Relaxed surfaces of Ti8N5 (P-4m2)

Miller indices refer to the conventional cell with roughly a = 4.2 Å, c = 8.6 Å. A slab's termination, or an adsorbate's site, needn't be the most stable one. Unless it was free, the lattice is the bulk crystal's, which may come from another functional.

A (001) slab (10 N and 16 Ti atoms), relaxed in r2SCAN with the first 13 atoms held:
26
Lattice="4.1811 0 0 0 4.1811 0 0 0 29.925" pbc="T T F"
Ti 0 2.091 11.648
N 2.091 2.091 11.773
Ti 2.091 0 11.899
N 2.091 0 13.928
Ti 2.091 2.091 13.867
Ti 0 0 13.996
Ti 2.091 0 15.929
N 0 0 16.063
N 2.091 2.091 16.063
Ti 0 2.091 16.197
Ti 0 0 18.13
N 0 2.091 18.198
Ti 2.091 2.091 18.259
N 0 0 7.39
N 2.091 2.091 7.416
Ti 2.091 0 7.517
Ti 0 2.091 7.633
Ti 0 0 9.558
N 0 2.091 9.614
Ti 2.091 2.091 9.678
Ti 0 2.091 20.262
N 2.091 2.091 20.314
Ti 2.091 0 20.45
Ti 2.091 2.091 22.321
Ti 0 0 22.439
N 2.091 0 22.649

A (100) slab (15 N and 24 Ti atoms), relaxed in r2SCAN with the first 13 atoms held:
39
Lattice="4.1811 0 0 0 8.5792 0 0 0 25.1526" pbc="T T F"
N 0 0 11.531
Ti 2.091 0.134 11.531
Ti 0 2.067 11.531
N 2.091 2.135 11.531
Ti 2.091 4.164 11.531
Ti 0 6.512 11.531
N 2.091 0 13.622
Ti 2.091 2.196 13.622
N 2.091 4.29 13.622
Ti 0 4.415 13.622
N 0 6.444 13.622
Ti 2.091 6.383 13.622
Ti 0 8.445 13.622
N 2.091 2.132 7.22
N 0 8.527 7.218
Ti 0 1.992 7.36
Ti 0 6.491 7.443
Ti 2.091 0.125 7.475
Ti 2.091 4.153 7.477
Ti 2.091 2.165 9.449
Ti 0 4.383 9.419
Ti 2.091 6.375 9.426
Ti 0 8.485 9.429
N 2.091 0.009 9.461
N 2.091 4.272 9.468
N 0 6.448 9.465
Ti 2.091 0.121 15.707
Ti 0 2.071 15.737
N 2.091 2.149 15.702
Ti 2.091 4.199 15.699
Ti 0 6.507 15.716
N 0 8.575 15.707
Ti 2.091 2.195 17.709
Ti 0 4.485 17.685
Ti 2.091 6.406 17.712
Ti 0 8.45 17.716
N 2.091 0.084 17.932
N 2.091 4.286 17.894
N 0 6.471 17.895

A (201) slab (30 N and 48 Ti atoms), relaxed in r2SCAN with the first 33 atoms held:
78
Lattice="4.1811 0 0 0 17.6604 0 0 0 27.3759" pbc="T T F"
Ti 0 5.337 11.412
Ti 2.091 14.042 11.382
N 0 14.101 11.396
N 0 7.345 11.902
Ti 2.091 7.475 11.933
Ti 0 16.046 11.87
N 2.091 16.176 11.902
Ti 2.091 0.649 12.422
Ti 0 9.354 12.391
N 2.091 9.42 12.407
N 2.091 2.683 12.917
Ti 0 2.805 12.947
Ti 2.091 11.391 12.887
Ti 2.091 4.717 13.413
N 0 4.776 13.427
Ti 0 13.672 13.443
Ti 0 6.721 13.901
N 2.091 6.851 13.933
N 0 15.681 13.933
Ti 2.091 15.811 13.964
Ti 0 0.029 14.422
N 2.091 0.094 14.438
Ti 2.091 8.984 14.453
Ti 2.091 2.066 14.919
N 2.091 11.018 14.948
Ti 0 11.14 14.978
Ti 2.091 13.052 15.444
Ti 0 4.347 15.474
N 0 13.112 15.458
Ti 0 15.056 15.932
N 0 6.356 15.964
Ti 2.091 6.485 15.995
N 2.091 15.186 15.964
Ti 0 6.533 7.421
N 0 8.417 7.74
Ti 2.091 8.488 8.022
N 2.091 10.504 8.239
Ti 2.091 1.874 8.445
Ti 0 10.351 8.364
N 2.091 3.721 8.805
Ti 2.091 12.377 8.961
Ti 0 3.761 9.082
N 0 5.793 9.319
Ti 2.091 5.698 9.361
Ti 0 14.598 9.439
N 0 16.6 9.721
Ti 0 7.762 9.848
N 2.091 7.885 9.904
Ti 2.091 16.69 10.004
Ti 0 0.939 10.231
N 2.091 1.019 10.311
Ti 2.091 9.967 10.409
Ti 2.091 3.017 10.896
N 2.091 11.998 10.918
Ti 0 12.114 10.913
Ti 0 8.36 16.459
N 2.091 8.434 16.45
Ti 2.091 17.306 16.45
Ti 2.091 10.413 16.919
N 2.091 1.755 16.991
Ti 0 1.904 17.029
Ti 2.091 3.876 17.455
Ti 0 12.64 17.475
N 0 3.849 17.562
Ti 0 5.792 17.89
N 0 14.673 18.041
Ti 2.091 14.843 18.122
N 2.091 5.898 18.152
Ti 0 16.755 18.342
Ti 2.091 7.986 18.408
N 2.091 16.785 18.589
Ti 2.091 1.019 18.811
Ti 0 10.124 18.901
N 2.091 9.9 19.083
Ti 2.091 11.98 19.329
N 0 11.991 19.538
Ti 0 13.85 19.889
N 2.091 13.941 20.023
